Relaxed structures from a DFT study of an O vacancy near the interface of amorphous ZrO2 on amorphous SiO2

They can include metastable forms and reference structures, such as a clean host or a free molecule. Learned potentials proposed many of the starting structures, and made any amorphous part.

A reaction's end (H2O149Si35Zr40), relaxed in r2SCAN:
226
Lattice="11 0 0 0 11 0 0 0 24.5741" pbc="T T T"
O 7.045 3.72 0.076
Zr 8.05 7.374 0.103
Si 8.007 2.403 0.192
Zr 3.292 10.781 0.24
O 1.226 3.3 0.549
O 0.769 8.719 0.508
O 7.045 1.279 0.923
Zr 4.332 7.587 0.916
O 9.313 2.829 1.09
Zr 10.618 4.661 1.169
O 6.247 8.008 1.223
O 1.6 0.307 1.274
Zr 10.787 10.378 1.308
O 9.044 8.754 1.375
O 8.718 5.893 1.509
Zr 7.256 10.106 1.478
O 3.976 0.885 1.892
O 3.362 9.252 1.946
O 9.035 0.161 2.021
Zr 2.245 2.157 2.098
O 0.636 5.933 2.31
O 4.175 3.369 2.527
O 3.453 6.692 2.514
Zr 5.673 1.963 2.74
O 0.211 1.572 2.974
O 7.387 3.038 3.009
O 0.205 9.162 2.984
O 5.841 10.794 2.956
Zr 9.261 1.925 3.147
Zr 7.867 5.026 3.212
O 9.817 4.17 3.25
Zr 1.681 7.703 3.252
O 7.522 9.097 3.288
Zr 9.344 8.278 3.397
O 1.644 3.589 3.45
Zr 3.726 10.473 3.554
Zr 3.929 5.043 3.737
O 5.935 5.474 3.709
O 2.569 1.052 3.974
O 8.172 0.606 4.403
Zr 0.365 5.062 4.383
O 8.354 6.654 4.374
O 10.934 7.175 4.467
O 2.706 8.812 4.577
O 5.349 1.701 4.678
O 2.189 6.028 4.668
Zr 6.717 10.058 4.889
Zr 1.126 2.032 5.037
O 9.983 2.351 5.234
O 9.208 9.118 5.316
O 4.716 10.16 5.267
O 3.826 3.855 5.41
O 7.618 4.405 5.521
O 6.168 8.133 5.526
O 0.269 0.176 5.631
O 4.456 6.263 5.693
Zr 6.514 6.174 5.803
O 1.218 3.907 5.895
Zr 9.201 0.373 6.133
O 10.157 5.352 6.085
Zr 4.137 8.355 6.244
Zr 9.809 7.365 6.277
Zr 4.435 2.159 6.418
Zr 9.075 3.642 6.647
O 2.384 1.58 6.705
Zr 2.729 5.157 6.708
O 7.308 10.629 6.767
O 8.068 6.787 7.168
Zr 0.919 10.131 7.169
O 8.375 1.838 7.25
O 0.437 8.09 7.253
O 2.831 9.676 7.415
O 4.87 0.515 7.625
O 3.133 7.007 7.594
O 5.897 2.844 7.69
O 9.894 10.329 7.808
O 3.387 3.655 8.04
O 5.103 8.696 8.002
O 1.176 5.524 8.135
O 0.033 2.99 8.151
O 5.812 5.725 8.167
Zr 6.767 0.931 8.322
O 8.827 4.232 8.575
Zr 1.833 2.196 8.653
O 1.025 0.322 8.79
Zr 1.626 7.416 8.952
Zr 7.762 5.996 9.055
Zr 3.992 10.334 9.086
Zr 5.096 3.954 9.368
Zr 10.83 4.584 9.397
Zr 4.884 7.34 9.47
O 9.702 6.402 9.638
O 3.388 1.286 9.661
O 6.042 10.409 9.716
O 8.424 1.029 9.75
O 3.169 8.488 9.793
Zr 10.15 10.679 9.823
O 0.369 8.857 9.863
O 3.808 5.729 10.05
O 6.922 7.546 9.978
O 5.971 2.155 10.183
O 6.88 4.571 10.308
O 1.392 3.497 10.442
O 1.136 6.237 10.646
Zr 7.966 2.817 10.71
O 9.031 9.225 10.815
O 9.83 3.62 11.033
O 10.887 0.872 11.185
O 4.011 3.609 11.188
Zr 10.39 7.594 11.208
Zr 7.041 9.358 11.151
O 5.097 8.29 11.472
O 3.863 10.549 11.454
Zr 4.211 1.631 11.589
Zr 2.608 5.039 11.623
H 10.47 5.609 12.02
Zr 0.254 2.547 12.079
H 9.787 5.888 12.306
O 7.311 10.927 12.295
Si 4.181 9.273 12.393
O 2.368 1.845 12.532
O 7.886 2.427 12.616
O 0.407 7.835 12.855
O 5.45 1.596 13.117
Si 7.013 1.197 13.236
O 1.034 4.307 13.194
O 3.478 5.933 13.168
O 7.298 8.291 13.167
O 2.949 8.659 13.241
Si 8.539 7.204 13.425
O 5.22 9.743 13.586
Si 1.86 1.393 14.036
O 0.311 1.813 13.953
O 7.814 5.946 14.222
O 2.037 10.832 14.238
Si 6.182 8.678 14.331
Si 0.083 7.623 14.42
O 9.659 4.159 14.453
Si 4.326 6.068 14.53
Si 0.251 4.557 14.637
O 5.393 7.304 14.568
O 9.492 7.904 14.6
Si 2.37 9.323 14.613
O 5.045 4.626 14.743
O 7.464 0.894 14.755
O 0.42 6.133 14.912
O 2.785 2.182 15.079
O 1.046 8.635 15.215
Si 8.407 4.844 15.257
O 7.026 9.382 15.518
O 7.224 3.878 15.844
O 3.478 9.292 15.791
O 3.488 6.334 15.913
Si 7.652 10.847 15.949
O 0.692 3.844 16.017
Si 5.613 3.945 16.104
O 4.969 2.487 16.422
O 9.195 10.901 16.465
Si 3.424 2.022 16.553
O 9.077 5.543 16.554
O 3.168 0.529 17.08
O 0.326 1.404 17.068
O 6.794 0.301 17.236
Si 0.913 2.923 17.319
Si 3.396 9.957 17.261
O 5.088 4.856 17.361
Si 4.243 6.254 17.356
O 2.519 2.922 17.558
O 5.389 7.375 17.589
Si 10.013 0.639 17.661
O 4.765 9.825 18.037
Si 8.938 5.733 18.141
O 2.35 9.131 18.175
Si 6.187 10.399 18.411
O 9.165 1.789 18.459
O 3.153 6.552 18.518
O 7.649 6.566 18.507
O 0.189 3.45 18.676
O 10.223 6.535 18.683
O 7.067 9.074 18.733
Si 6.467 7.566 18.783
O 10.361 10.544 18.803
O 8.733 4.323 18.892
Si 2.599 7.918 19.234
Si 9.705 3.104 19.253
O 6.01 0.299 19.716
O 1.218 7.586 19.93
Si 10.678 7.213 20.068
O 5.872 7.193 20.246
Si 9.888 10.185 20.314
O 3.603 8.417 20.422
O 9.872 8.575 20.437
O 8.422 10.753 20.685
Si 7.031 0.53 20.922
O 9.683 2.911 20.876
O 7.227 2.116 21.026
O 10.485 6.147 21.283
Si 4.7 7.593 21.286
O 10.923 10.899 21.343
Si 8.377 2.891 21.843
O 3.946 6.295 21.895
O 7.812 4.358 22.209
O 6.306 0.007 22.261
O 5.385 8.524 22.448
Si 0.426 0.345 22.803
O 0.996 1.88 22.79
Si 10.674 6.59 22.834
O 1.049 7.51 22.786
O 2.59 4.121 22.948
O 5.197 4.227 22.866
Si 3.871 5.15 23.057
O 1.715 10.29 23.134
Si 6.114 9.748 23.223
O 8.57 2.094 23.258
Si 6.681 4.642 23.347
O 9.432 7.481 23.3
Si 1.977 2.816 23.704
Si 1.591 8.687 23.718
O 6.747 6.18 23.754
O 10.769 5.368 23.902
O 10.416 0.053 24.003
O 7.5 9.363 23.97
O 3.177 8.631 24.063
O 3.114 1.811 24.289
O 3.902 5.915 24.477
O 5.263 10.248 24.533

A reaction's end (H2O149Si35Zr40), relaxed in r2SCAN:
226
Lattice="11 0 0 0 11 0 0 0 24.5741" pbc="T T T"
O 7.068 3.665 0.135
Zr 8.104 7.355 0.123
Si 8.047 2.344 0.209
Zr 3.296 10.728 0.24
O 1.266 3.26 0.543
O 0.789 8.633 0.469
O 7.082 1.202 0.91
Zr 4.383 7.578 0.921
O 9.371 2.776 1.075
Zr 10.675 4.643 1.152
O 1.591 0.25 1.29
O 8.79 5.729 1.304
O 6.307 7.995 1.297
Zr 10.803 10.256 1.274
O 9.073 8.672 1.464
Zr 7.32 10.053 1.531
O 3.986 0.829 1.871
O 3.384 9.212 1.931
O 9.121 0.141 2.03
Zr 2.277 2.127 2.089
O 0.626 5.949 2.342
O 4.205 3.292 2.435
O 3.459 6.67 2.486
Zr 5.71 1.909 2.669
O 7.444 2.935 2.938
O 5.865 10.774 2.929
O 0.31 1.656 3.027
Zr 7.857 4.93 2.971
O 0.27 9.122 3.01
Zr 9.348 1.913 3.153
O 9.842 4.164 3.22
Zr 1.722 7.658 3.286
O 1.785 3.661 3.417
O 7.647 9.218 3.404
O 5.914 5.41 3.455
Zr 3.729 10.446 3.546
Zr 3.889 4.956 3.626
Zr 9.431 8.305 3.593
O 2.649 1.078 3.986
O 8.287 6.617 4.063
O 8.296 0.614 4.448
Zr 0.361 5.073 4.404
O 10.973 7.141 4.599
O 2.776 8.795 4.572
O 5.505 1.686 4.651
O 2.238 6.017 4.658
Zr 6.724 10.207 4.91
Zr 1.194 2.079 5.044
O 10.032 2.421 5.249
O 7.56 4.387 5.316
O 4.722 10.242 5.26
O 3.925 3.873 5.359
Zr 6.61 6.284 5.426
O 6.204 8.259 5.434
O 9.33 9.009 5.532
O 0.345 0.222 5.63
O 4.58 6.293 5.643
O 1.295 3.943 5.88
O 10.135 5.309 6.117
Zr 9.307 0.388 6.188
Zr 4.232 8.393 6.236
Zr 4.538 2.18 6.351
Zr 8.922 3.681 6.541
Zr 9.926 7.295 6.625
O 2.487 1.636 6.682
Zr 2.845 5.206 6.662
O 7.403 10.642 6.801
O 7.909 6.663 7.013
Zr 1.08 10.151 7.136
O 8.471 1.846 7.289
O 0.707 8.151 7.253
O 3.008 9.812 7.263
O 4.973 0.584 7.594
O 6.038 2.873 7.636
O 3.244 7.04 7.599
O 10.063 10.393 7.853
O 3.497 3.707 8
O 5.177 8.747 8.014
O 1.307 5.491 8.086
O 0.1 2.942 8.172
Zr 6.857 0.942 8.33
O 8.852 4.295 8.502
O 5.689 5.742 8.495
Zr 1.924 2.261 8.622
O 9.876 6.78 8.729
O 1.305 0.276 8.817
Zr 7.786 6.05 9.028
Zr 1.714 7.343 9.021
Zr 3.973 10.458 9.022
Zr 10.808 4.623 9.24
Zr 5.216 3.877 9.309
Zr 4.859 7.422 9.459
O 3.543 1.464 9.641
O 3.141 8.694 9.687
O 6.053 10.47 9.714
O 8.502 0.984 9.78
Zr 10.266 10.67 9.848
O 0.401 8.809 9.904
O 6.944 7.608 9.986
O 6.067 2.146 10.181
O 3.329 6.172 10.157
O 6.987 4.516 10.283
O 1.448 3.54 10.408
O 0.767 6.124 10.584
Zr 8.048 2.809 10.716
H 8.975 6 10.678
O 9.022 9.238 10.792
O 9.885 3.652 10.943
Zr 10.225 7.54 10.925
O 0.019 0.894 11.149
O 4.079 3.797 11.099
Zr 7.007 9.422 11.105
O 5.066 8.398 11.438
O 3.862 10.696 11.446
Zr 4.237 1.773 11.583
Zr 2.517 5.083 11.601
Zr 0.284 2.619 12.002
Si 4.124 9.379 12.335
O 7.317 10.876 12.387
O 2.418 2.028 12.539
H 8.825 6.559 12.482
O 7.999 2.378 12.621
O 0.1 7.703 12.686
O 5.513 1.682 13.075
O 2.857 8.723 13.107
Si 7.052 1.21 13.246
O 0.902 4.381 13.154
O 3.393 5.889 13.227
O 7.191 8.214 13.22
O 5.121 9.789 13.59
Si 8.295 7.13 13.738
O 0.304 1.865 13.887
Si 1.856 1.49 13.999
O 2.083 10.925 14.132
Si 10.986 7.618 14.283
Si 6.048 8.712 14.342
O 9.543 4.218 14.443
Si 2.293 9.391 14.488
Si 0.152 4.601 14.605
O 7.619 5.949 14.59
Si 4.239 6.048 14.58
O 5.243 7.349 14.599
O 9.409 7.895 14.612
O 7.416 0.941 14.796
O 5.026 4.637 14.821
O 0.35 6.181 14.889
O 0.912 8.732 14.966
O 2.736 2.248 15.098
Si 8.347 4.746 15.42
O 6.931 9.419 15.507
O 3.326 9.283 15.729
O 7.159 3.783 15.981
O 0.619 3.874 15.971
O 3.396 6.282 15.965
Si 7.599 10.867 15.965
Si 5.539 3.916 16.186
O 4.872 2.465 16.498
O 9.149 10.892 16.463
Si 3.316 2.024 16.585
O 9.151 5.331 16.683
O 0.222 1.453 17.045
O 3.005 0.517 17.05
Si 3.312 9.95 17.204
O 6.799 0.322 17.286
Si 0.806 2.971 17.293
O 5.02 4.837 17.437
Si 4.139 6.21 17.411
O 2.407 2.936 17.574
O 5.235 7.382 17.644
Si 9.933 0.67 17.66
O 4.729 9.895 17.895
Si 8.887 5.715 18.219
O 2.35 9.086 18.169
O 7.564 6.575 18.309
O 9.076 1.83 18.444
Si 6.125 10.406 18.413
O 0.068 3.514 18.638
O 3.039 6.481 18.569
O 10.139 6.58 18.727
O 6.967 9.058 18.74
Si 6.398 7.54 18.76
O 10.306 10.587 18.808
O 8.636 4.372 19.076
Si 9.622 3.118 19.281
Si 2.571 7.893 19.255
O 5.932 0.269 19.745
O 1.169 7.658 19.949
Si 10.638 7.249 20.098
O 5.898 7.111 20.243
Si 9.848 10.209 20.319
O 3.632 8.359 20.407
O 9.814 8.6 20.459
O 8.379 10.776 20.672
Si 6.974 0.521 20.937
O 9.654 2.846 20.891
O 7.17 2.109 21.053
O 10.475 6.147 21.281
Si 4.73 7.538 21.287
O 10.904 10.897 21.339
Si 8.352 2.852 21.866
O 3.975 6.247 21.903
O 7.832 4.326 22.271
O 6.294 10.975 22.288
O 5.434 8.475 22.432
O 1.099 7.47 22.738
Si 0.432 0.309 22.801
O 1.005 1.843 22.791
Si 10.73 6.547 22.834
O 2.627 4.074 22.948
O 5.227 4.194 22.92
Si 3.896 5.116 23.08
O 1.721 10.246 23.116
Si 6.138 9.701 23.241
O 8.562 2.034 23.262
O 9.498 7.436 23.338
Si 6.705 4.612 23.415
Si 2.003 2.771 23.697
Si 1.626 8.636 23.688
O 6.754 6.151 23.825
O 10.888 5.316 23.87
O 3.206 8.592 24.045
O 7.533 9.329 23.984
O 10.424 10.994 23.994
O 3.128 1.75 24.273
O 3.915 5.899 24.489
O 5.263 10.157 24.545

A reaction's end (H2O149Si35Zr40), relaxed in r2SCAN:
226
Lattice="11 0 0 0 11 0 0 0 24.5741" pbc="T T T"
O 7.032 3.717 0.062
Zr 8.043 7.379 0.091
Si 7.997 2.402 0.183
Zr 3.281 10.79 0.239
O 1.211 3.298 0.546
O 0.756 8.718 0.498
O 7.04 1.283 0.928
Zr 4.324 7.595 0.911
O 9.305 2.832 1.077
Zr 10.61 4.67 1.162
O 6.24 8.012 1.216
O 1.586 0.315 1.274
Zr 10.777 10.375 1.291
O 9.035 8.753 1.377
O 8.709 5.886 1.486
Zr 7.251 10.114 1.48
O 3.963 0.896 1.891
O 3.352 9.26 1.946
O 9.036 0.166 2.02
Zr 2.234 2.167 2.1
O 0.625 5.947 2.309
O 4.172 3.379 2.522
O 3.446 6.7 2.51
Zr 5.668 1.974 2.739
O 0.212 1.6 2.983
O 7.383 3.048 3.003
O 0.203 9.175 2.978
O 5.832 10.809 2.956
Zr 9.259 1.936 3.141
O 9.812 4.181 3.243
Zr 7.863 5.035 3.193
Zr 1.679 7.718 3.249
O 7.518 9.12 3.294
O 1.652 3.612 3.449
Zr 9.341 8.301 3.405
Zr 3.717 10.485 3.553
Zr 3.92 5.051 3.73
O 5.93 5.485 3.697
O 2.567 1.067 3.981
O 8.175 0.623 4.404
Zr 0.36 5.079 4.375
O 8.344 6.669 4.354
O 10.93 7.195 4.47
O 2.707 8.823 4.575
O 5.353 1.719 4.681
O 2.184 6.044 4.666
Zr 6.71 10.088 4.891
Zr 1.124 2.05 5.045
O 9.981 2.37 5.237
O 9.209 9.133 5.326
O 4.708 10.185 5.269
O 3.822 3.871 5.41
O 7.612 4.421 5.517
O 6.167 8.162 5.523
O 0.269 0.196 5.645
O 4.459 6.283 5.684
Zr 6.516 6.198 5.77
O 1.211 3.925 5.894
Zr 9.199 0.399 6.14
O 10.154 5.373 6.075
Zr 4.138 8.38 6.244
Zr 9.815 7.383 6.283
Zr 4.43 2.175 6.418
Zr 9.071 3.669 6.643
O 2.379 1.603 6.719
Zr 2.727 5.176 6.702
O 7.306 10.657 6.769
O 8.062 6.795 7.154
Zr 0.922 10.164 7.191
O 8.371 1.867 7.253
O 0.437 8.119 7.265
O 2.833 9.702 7.413
O 4.868 0.536 7.628
O 3.142 7.026 7.591
O 5.886 2.864 7.699
O 9.896 10.372 7.825
O 3.381 3.685 8.045
O 5.101 8.725 8.004
O 1.176 5.55 8.12
O 0.042 3.009 8.178
O 5.791 5.748 8.191
Zr 6.763 0.958 8.329
O 8.849 4.269 8.569
Zr 1.836 2.229 8.674
O 1.04 0.347 8.817
Zr 1.637 7.429 8.943
Zr 7.755 6.017 9.046
Zr 3.997 10.363 9.095
Zr 5.087 3.971 9.376
Zr 10.833 4.623 9.411
Zr 4.876 7.359 9.46
O 9.701 6.451 9.629
O 8.427 1.062 9.747
O 3.405 1.328 9.673
O 6.05 10.437 9.716
O 3.161 8.52 9.783
Zr 10.155 10.732 9.835
O 0.392 8.896 9.866
O 6.923 7.575 9.959
O 3.753 5.782 10.069
O 5.975 2.185 10.2
O 6.895 4.57 10.268
O 1.386 3.535 10.47
O 1.063 6.238 10.632
Zr 7.989 2.846 10.709
O 9.055 9.256 10.827
O 9.818 3.742 11.076
Zr 7.048 9.368 11.149
O 10.85 0.964 11.182
O 4.011 3.66 11.21
Zr 10.402 7.632 11.164
O 5.091 8.322 11.44
O 3.877 10.587 11.458
Zr 4.209 1.673 11.606
Zr 2.585 5.08 11.653
Zr 0.229 2.628 12.113
H 5.795 6.16 12.213
H 6.065 5.48 12.318
O 7.331 10.927 12.298
Si 4.188 9.298 12.381
O 2.358 1.895 12.539
O 7.908 2.432 12.61
O 0.44 7.596 12.821
O 5.471 1.605 13.115
O 7.304 8.227 13.104
Si 7.034 1.202 13.233
O 1.005 4.348 13.241
O 3.423 5.941 13.236
O 2.932 8.683 13.189
Si 8.55 7.089 13.312
O 5.245 9.719 13.572
Si 1.85 1.41 14.032
O 0.303 1.837 13.964
O 7.795 5.883 14.17
O 2.025 10.845 14.193
Si 6.224 8.642 14.29
Si 0.068 7.546 14.392
O 9.478 7.829 14.501
O 9.666 4.157 14.552
Si 4.326 6.065 14.567
O 5.398 7.297 14.571
Si 2.33 9.329 14.561
O 7.489 0.895 14.749
Si 0.255 4.559 14.709
O 5.035 4.615 14.769
O 0.431 6.124 15.045
O 2.786 2.158 15.095
O 0.982 8.657 15.113
Si 8.381 4.858 15.276
O 7.079 9.359 15.461
O 3.42 9.263 15.751
O 7.223 3.859 15.857
Si 7.687 10.82 15.918
O 3.536 6.338 15.976
O 0.716 3.815 16.068
Si 5.616 3.911 16.114
O 4.994 2.438 16.401
O 9.23 10.871 16.436
Si 3.452 1.982 16.555
O 8.944 5.662 16.565
O 3.226 0.487 17.084
O 0.365 1.354 17.07
O 6.826 0.249 17.214
Si 3.413 9.909 17.228
Si 0.952 2.869 17.348
O 5.08 4.776 17.397
Si 4.313 6.217 17.402
Si 10.042 0.592 17.645
O 2.558 2.869 17.58
O 5.542 7.253 17.605
O 4.817 9.708 17.935
Si 8.964 5.723 18.166
O 2.375 9.119 18.181
Si 6.206 10.332 18.369
O 9.192 1.732 18.452
O 3.252 6.575 18.573
O 0.239 3.365 18.722
O 10.302 6.473 18.663
O 7.112 9.037 18.73
O 8.787 4.259 18.806
O 7.755 6.538 18.78
O 10.375 10.49 18.786
Si 6.533 7.526 18.853
Si 9.731 3.048 19.244
Si 2.633 7.926 19.257
O 5.992 0.231 19.675
O 1.25 7.56 19.932
Si 10.71 7.179 20.051
O 5.854 7.221 20.29
Si 9.889 10.148 20.295
O 9.893 8.538 20.417
O 3.597 8.46 20.464
O 8.416 10.71 20.658
Si 7.016 0.481 20.881
O 9.659 2.884 20.868
O 7.21 2.068 20.989
O 10.5 6.128 21.278
Si 4.679 7.609 21.322
O 10.908 10.882 21.331
Si 8.343 2.857 21.819
O 3.913 6.305 21.903
O 7.773 4.324 22.176
O 6.289 10.973 22.225
O 5.367 8.503 22.508
Si 0.411 0.343 22.787
O 0.979 1.88 22.78
Si 10.671 6.592 22.823
O 1.042 7.516 22.777
O 5.175 4.234 22.863
O 2.569 4.125 22.95
Si 3.849 5.155 23.059
O 1.703 10.295 23.128
O 8.537 2.075 23.245
Si 6.105 9.751 23.232
Si 6.667 4.634 23.33
O 9.424 7.48 23.285
Si 1.959 2.815 23.698
O 6.757 6.171 23.737
Si 1.581 8.693 23.711
O 10.769 5.376 23.9
O 10.402 0.052 23.989
O 7.496 9.377 23.975
O 3.164 8.642 24.066
O 3.099 1.813 24.279
O 3.892 5.919 24.48
O 5.258 10.272 24.537

A reaction's end (H2O149Si35Zr40), relaxed in r2SCAN:
226
Lattice="11 0 0 0 11 0 0 0 24.5741" pbc="T T T"
O 7.069 3.664 0.136
Zr 8.105 7.354 0.123
Si 8.049 2.343 0.21
Zr 3.297 10.727 0.241
O 1.268 3.259 0.544
O 0.79 8.632 0.469
O 7.083 1.201 0.91
Zr 4.384 7.577 0.922
O 9.373 2.775 1.076
Zr 10.677 4.642 1.152
O 1.592 0.249 1.29
O 8.792 5.728 1.304
O 6.308 7.994 1.298
Zr 10.804 10.255 1.274
O 9.074 8.671 1.465
Zr 7.321 10.052 1.532
O 3.987 0.828 1.871
O 3.385 9.211 1.932
O 9.123 0.14 2.031
Zr 2.278 2.126 2.09
O 0.628 5.947 2.343
O 4.206 3.291 2.436
O 3.46 6.669 2.487
Zr 5.712 1.908 2.67
O 7.445 2.934 2.939
O 5.866 10.773 2.93
O 0.311 1.655 3.028
Zr 7.859 4.929 2.971
O 0.271 9.122 3.011
Zr 9.349 1.912 3.154
O 9.843 4.163 3.22
Zr 1.723 7.657 3.287
O 1.786 3.66 3.418
O 7.649 9.217 3.405
O 5.915 5.41 3.455
Zr 3.73 10.445 3.547
Zr 3.89 4.956 3.627
Zr 9.433 8.304 3.594
O 2.65 1.077 3.986
O 8.288 6.616 4.062
O 8.298 0.614 4.449
Zr 0.362 5.072 4.404
O 10.974 7.14 4.6
O 2.777 8.794 4.572
O 5.506 1.685 4.652
O 2.239 6.016 4.658
Zr 6.726 10.206 4.911
Zr 1.196 2.079 5.045
O 10.033 2.421 5.25
O 7.561 4.386 5.315
O 4.723 10.241 5.26
O 3.926 3.872 5.36
Zr 6.612 6.283 5.426
O 6.206 8.258 5.435
O 9.331 9.008 5.534
O 0.346 0.222 5.631
O 4.581 6.292 5.644
O 1.296 3.943 5.881
O 10.135 5.308 6.118
Zr 9.308 0.389 6.189
Zr 4.234 8.393 6.237
Zr 4.54 2.18 6.352
Zr 8.922 3.681 6.541
Zr 9.927 7.294 6.626
O 2.488 1.636 6.683
Zr 2.846 5.205 6.663
O 7.405 10.642 6.802
O 7.91 6.66 7.013
Zr 1.082 10.151 7.136
O 8.472 1.846 7.29
O 0.707 8.152 7.254
O 3.01 9.811 7.262
O 4.973 0.584 7.594
O 6.038 2.872 7.637
O 3.244 7.04 7.599
O 10.067 10.397 7.855
O 3.497 3.707 8.001
O 5.178 8.746 8.014
O 1.307 5.491 8.086
O 0.102 2.939 8.175
Zr 6.857 0.941 8.331
O 8.854 4.294 8.502
O 5.688 5.742 8.498
Zr 1.927 2.26 8.623
O 9.876 6.78 8.73
O 1.315 0.272 8.818
Zr 7.786 6.05 9.029
Zr 1.715 7.343 9.022
Zr 3.971 10.46 9.022
Zr 10.809 4.622 9.241
Zr 5.217 3.876 9.31
Zr 4.86 7.423 9.46
O 3.547 1.468 9.642
O 3.141 8.695 9.687
O 6.052 10.47 9.714
O 8.503 0.982 9.781
Zr 10.269 10.669 9.849
O 0.401 8.808 9.905
O 6.946 7.609 9.987
O 6.07 2.145 10.182
O 3.329 6.175 10.159
O 6.989 4.515 10.284
O 1.45 3.541 10.41
O 0.767 6.123 10.585
Zr 8.05 2.808 10.716
H 8.975 6 10.679
O 9.023 9.239 10.794
O 9.886 3.653 10.944
Zr 10.225 7.539 10.925
O 0.022 0.896 11.147
O 4.081 3.798 11.101
Zr 7.008 9.423 11.105
O 5.067 8.399 11.439
O 3.861 10.697 11.448
Zr 4.238 1.774 11.585
Zr 2.519 5.084 11.602
Zr 0.285 2.62 12.003
Si 4.125 9.38 12.336
O 7.316 10.875 12.388
O 2.419 2.029 12.54
H 8.823 6.559 12.48
O 8.002 2.377 12.621
O 0.1 7.701 12.686
O 5.516 1.685 13.077
O 2.857 8.723 13.108
Si 7.054 1.21 13.247
O 0.903 4.382 13.155
O 3.394 5.889 13.229
O 7.191 8.214 13.22
O 5.12 9.79 13.592
Si 8.295 7.129 13.737
O 0.305 1.866 13.887
Si 1.857 1.491 14
O 2.083 10.925 14.132
Si 10.986 7.617 14.284
Si 6.049 8.713 14.343
O 9.544 4.219 14.443
Si 2.292 9.392 14.488
Si 0.153 4.601 14.606
O 7.619 5.949 14.59
Si 4.24 6.048 14.582
O 5.244 7.349 14.601
O 9.409 7.893 14.612
O 7.418 0.942 14.796
O 5.027 4.638 14.822
O 0.351 6.181 14.891
O 0.911 8.733 14.965
O 2.737 2.248 15.099
Si 8.347 4.746 15.421
O 6.933 9.42 15.508
O 3.324 9.283 15.73
O 7.16 3.782 15.982
O 0.62 3.873 15.972
O 3.398 6.282 15.967
Si 7.602 10.868 15.965
Si 5.54 3.916 16.186
O 4.873 2.465 16.498
O 9.152 10.892 16.462
Si 3.317 2.024 16.586
O 9.152 5.33 16.684
O 0.225 1.453 17.047
O 3.006 0.517 17.053
Si 3.314 9.95 17.204
O 6.804 0.323 17.287
Si 0.808 2.971 17.295
O 5.022 4.836 17.438
Si 4.14 6.21 17.413
O 2.409 2.937 17.575
O 5.237 7.381 17.647
Si 9.935 0.67 17.66
O 4.734 9.895 17.888
Si 8.89 5.715 18.22
O 2.354 9.087 18.171
O 7.568 6.577 18.309
O 9.077 1.831 18.443
Si 6.128 10.406 18.412
O 0.069 3.514 18.64
O 3.041 6.48 18.571
O 10.142 6.58 18.727
O 6.968 9.058 18.742
Si 6.4 7.54 18.762
O 10.305 10.587 18.808
O 8.638 4.373 19.078
Si 9.623 3.118 19.282
Si 2.574 7.893 19.257
O 5.933 0.269 19.744
O 1.171 7.658 19.95
Si 10.64 7.248 20.099
O 5.901 7.109 20.245
Si 9.848 10.208 20.32
O 3.635 8.358 20.409
O 9.816 8.6 20.46
O 8.379 10.774 20.674
Si 6.974 0.52 20.938
O 9.654 2.844 20.891
O 7.17 2.108 21.055
O 10.477 6.146 21.281
Si 4.733 7.536 21.288
O 10.905 10.897 21.339
Si 8.353 2.85 21.867
O 3.977 6.244 21.903
O 7.833 4.324 22.273
O 6.292 10.973 22.287
O 5.436 8.472 22.435
O 1.1 7.468 22.739
Si 0.433 0.308 22.801
O 1.005 1.842 22.793
Si 10.731 6.546 22.834
O 2.628 4.073 22.949
O 5.228 4.192 22.922
Si 3.897 5.114 23.081
O 1.722 10.245 23.117
Si 6.139 9.7 23.242
O 8.563 2.032 23.263
O 9.499 7.434 23.338
Si 6.706 4.611 23.416
Si 2.004 2.77 23.697
Si 1.627 8.635 23.688
O 6.755 6.15 23.826
O 10.889 5.314 23.87
O 3.207 8.591 24.046
O 7.534 9.329 23.985
O 10.424 10.993 23.995
O 3.13 1.749 24.272
O 3.915 5.898 24.489
O 5.264 10.156 24.546
